Relaxed structures from a DFT study of the step Si2H6(g) → Si2H5* + H* (at two bonded surface atoms (bare Si and bare Si)) on otherwise H-covered Si(110)

They can include metastable forms, forms that only their symmetry keeps from distorting, and reference structures, such as a clean host or a free molecule. Many lattices were held, and may come from another functional. Learned potentials proposed many of the starting structures, and made any amorphous part.

A slab (28 H and 62 Si atoms), relaxed in r2SCAN+rVV10 with the first 24 atoms held:
90
Lattice="11.5311 0 0 0 10.8716 0 0 0 24" pbc="T T F"
H 0 0.499 4.75
H 3.844 0.499 4.75
H 7.687 0.499 4.75
H 1.922 3.578 4.75
H 5.766 3.578 4.75
H 9.609 3.578 4.75
H 0 5.934 4.75
H 3.844 5.934 4.75
H 7.687 5.934 4.75
H 1.922 9.014 4.75
H 5.766 9.014 4.75
H 9.609 9.014 4.75
Si 0 1.359 5.967
Si 3.844 1.359 5.967
Si 7.687 1.359 5.967
Si 1.922 2.718 5.967
Si 5.766 2.718 5.967
Si 9.609 2.718 5.967
Si 0 6.795 5.967
Si 3.844 6.795 5.967
Si 7.687 6.795 5.967
Si 1.922 8.154 5.967
Si 5.766 8.154 5.967
Si 9.609 8.154 5.967
Si 0 0 7.878
Si 3.844 0.004 7.891
Si 1.924 4.074 7.88
Si 5.764 4.076 7.879
Si 9.608 4.078 7.877
Si 0.001 5.432 7.877
Si 3.844 5.434 7.878
Si 7.686 5.434 7.879
Si 1.923 9.518 7.871
Si 5.764 9.515 7.878
Si 9.61 9.515 7.877
Si 7.686 10.87 7.877
Si 3.845 1.353 9.827
Si 7.684 1.359 9.793
Si 11.53 1.361 9.795
Si 1.924 2.715 9.801
Si 5.763 2.718 9.798
Si 9.606 2.715 9.792
Si 0 6.795 9.791
Si 3.843 6.796 9.793
Si 7.689 6.798 9.793
Si 1.922 8.153 9.778
Si 5.765 8.153 9.794
Si 9.611 8.155 9.793
Si 7.688 0 11.711
Si 11.53 0.001 11.712
Si 1.923 4.078 11.715
Si 5.767 4.089 11.707
Si 9.608 4.075 11.708
Si 3.841 5.444 11.717
Si 7.691 5.439 11.71
Si 11.528 5.43 11.706
Si 1.916 9.509 11.69
Si 5.771 9.505 11.717
Si 9.609 9.513 11.713
Si 3.846 10.854 11.757
Si 0.004 1.37 13.622
Si 7.685 1.374 13.613
Si 1.929 2.708 13.622
Si 5.757 2.714 13.604
Si 9.61 2.71 13.617
Si 3.835 6.814 13.63
Si 7.689 6.798 13.625
Si 11.519 6.793 13.614
Si 1.901 8.138 13.583
Si 5.769 8.139 13.625
Si 9.606 8.145 13.622
Si 3.842 1.35 13.68
H 0.006 0.497 14.837
H 7.702 0.495 14.821
H 1.926 3.578 14.837
H 5.76 3.576 14.826
H 9.609 3.583 14.83
H 0.001 5.927 14.831
H 3.822 5.939 14.84
H 7.694 5.922 14.836
H 5.784 9.024 14.831
H 9.614 9.015 14.838
H 1.851 9.063 14.753
Si 4.099 0.612 15.908
H 5.566 0.483 16.14
H 3.557 8.364 16.534
H 3.668 1.829 16.66
Si 3.126 9.687 17.05
H 1.644 9.758 17.069
H 3.62 9.822 18.447

A slab (28 H and 62 Si atoms), relaxed in rev-vdW-DF2 with the first 24 atoms held:
90
Lattice="11.5311 0 0 0 10.8716 0 0 0 24" pbc="T T F"
H 0 0.499 4.75
H 3.844 0.499 4.75
H 7.687 0.499 4.75
H 1.922 3.578 4.75
H 5.766 3.578 4.75
H 9.609 3.578 4.75
H 0 5.934 4.75
H 3.844 5.934 4.75
H 7.687 5.934 4.75
H 1.922 9.014 4.75
H 5.766 9.014 4.75
H 9.609 9.014 4.75
Si 0 1.359 5.967
Si 3.844 1.359 5.967
Si 7.687 1.359 5.967
Si 1.922 2.718 5.967
Si 5.766 2.718 5.967
Si 9.609 2.718 5.967
Si 0 6.795 5.967
Si 3.844 6.795 5.967
Si 7.687 6.795 5.967
Si 1.922 8.154 5.967
Si 5.766 8.154 5.967
Si 9.609 8.154 5.967
Si 0 0.004 7.891
Si 3.845 0.007 7.902
Si 7.687 0.001 7.889
Si 1.924 4.071 7.893
Si 5.764 4.073 7.89
Si 9.609 4.074 7.89
Si 0.001 5.435 7.89
Si 3.844 5.437 7.89
Si 7.687 5.437 7.891
Si 1.923 9.516 7.883
Si 5.764 9.512 7.89
Si 9.61 9.512 7.89
Si -0.001 1.359 9.819
Si 3.845 1.351 9.85
Si 7.684 1.356 9.816
Si 1.924 2.717 9.824
Si 5.763 2.72 9.819
Si 9.606 2.717 9.816
Si 0 6.794 9.815
Si 3.843 6.795 9.816
Si 7.69 6.797 9.816
Si 1.922 8.155 9.8
Si 5.765 8.156 9.816
Si 9.611 8.158 9.818
Si -0.001 0.006 11.749
Si 7.688 0.004 11.745
Si 1.923 4.076 11.749
Si 5.768 4.088 11.737
Si 9.609 4.071 11.742
Si 7.692 5.443 11.743
Si 11.528 5.435 11.741
Si 1.916 9.507 11.722
Si 9.609 9.51 11.749
Si 3.842 5.447 11.75
Si 5.771 9.501 11.752
Si 3.846 10.857 11.791
Si 5.757 2.722 13.65
Si 1.902 8.142 13.63
Si 3.843 1.348 13.727
Si 0.005 1.366 13.676
Si 7.684 1.37 13.663
Si 1.929 2.715 13.673
Si 9.61 2.715 13.669
Si 3.835 6.807 13.681
Si 7.69 6.791 13.677
Si 11.519 6.789 13.666
Si 5.77 8.141 13.675
Si 9.606 8.149 13.676
H 1.852 9.087 14.798
H 0.006 0.475 14.894
H 7.701 0.475 14.874
H 1.928 3.602 14.892
H 5.76 3.603 14.874
H 9.608 3.607 14.884
H 0.005 5.905 14.887
H 3.82 5.915 14.896
H 7.693 5.896 14.89
H 5.787 9.041 14.884
H 9.613 9.038 14.894
Si 4.106 0.6 15.962
H 5.584 0.457 16.188
H 3.547 8.341 16.589
H 3.685 1.833 16.719
Si 3.109 9.674 17.104
H 1.616 9.75 17.106
H 3.593 9.81 18.517

A slab (28 H and 62 Si atoms), relaxed in PBEsol with the first 24 atoms held:
90
Lattice="11.5311 0 0 0 10.8716 0 0 0 24" pbc="T T F"
H 0 0.499 4.75
H 3.844 0.499 4.75
H 7.687 0.499 4.75
H 1.922 3.578 4.75
H 5.766 3.578 4.75
H 9.609 3.578 4.75
H 0 5.934 4.75
H 3.844 5.934 4.75
H 7.687 5.934 4.75
H 1.922 9.014 4.75
H 5.766 9.014 4.75
H 9.609 9.014 4.75
Si 0 1.359 5.967
Si 3.844 1.359 5.967
Si 7.687 1.359 5.967
Si 1.922 2.718 5.967
Si 5.766 2.718 5.967
Si 9.609 2.718 5.967
Si 0 6.795 5.967
Si 3.844 6.795 5.967
Si 7.687 6.795 5.967
Si 1.922 8.154 5.967
Si 5.766 8.154 5.967
Si 9.609 8.154 5.967
Si 0 0.001 7.878
Si 3.844 0.004 7.891
Si 7.686 -0.001 7.878
Si 1.924 4.074 7.881
Si 5.764 4.075 7.879
Si 9.609 4.078 7.877
Si 0.001 5.432 7.877
Si 3.844 5.434 7.879
Si 7.686 5.434 7.879
Si 1.923 9.517 7.872
Si 5.764 9.515 7.878
Si 9.609 9.515 7.877
Si 3.844 1.354 9.827
Si 7.684 1.359 9.794
Si 11.529 1.362 9.795
Si 1.924 2.715 9.801
Si 5.762 2.719 9.798
Si 9.606 2.716 9.793
Si 0 6.795 9.792
Si 3.843 6.796 9.795
Si 7.688 6.798 9.794
Si 1.922 8.153 9.78
Si 5.765 8.153 9.793
Si 9.61 8.155 9.793
Si 7.687 0.001 11.712
Si 11.528 0.002 11.712
Si 1.922 4.077 11.716
Si 5.766 4.089 11.708
Si 9.607 4.075 11.709
Si 3.84 5.444 11.718
Si 7.69 5.441 11.712
Si 11.528 5.432 11.708
Si 1.915 9.509 11.694
Si 5.771 9.505 11.716
Si 9.608 9.512 11.712
Si 3.845 10.853 11.754
Si 0.001 1.37 13.621
Si 7.681 1.374 13.615
Si 1.928 2.705 13.623
Si 5.753 2.713 13.604
Si 9.607 2.71 13.618
Si 3.834 6.814 13.63
Si 7.687 6.8 13.627
Si 11.519 6.795 13.616
Si 1.902 8.141 13.591
Si 5.766 8.142 13.626
Si 9.605 8.146 13.622
Si 3.841 1.347 13.676
H 0.001 0.488 14.846
H 7.694 0.489 14.836
H 5.756 3.583 14.838
H 9.607 3.592 14.841
H 7.693 5.915 14.848
H 11.53 5.919 14.844
H 5.773 9.038 14.843
H 9.613 9.026 14.848
H 1.864 9.068 14.782
H 1.928 3.581 14.852
H 3.823 5.932 14.854
Si 4.117 0.601 15.895
H 5.601 0.453 16.107
H 3.564 8.344 16.506
H 3.707 1.832 16.665
Si 3.128 9.679 17.03
H 1.632 9.756 17.04
H 3.617 9.811 18.445
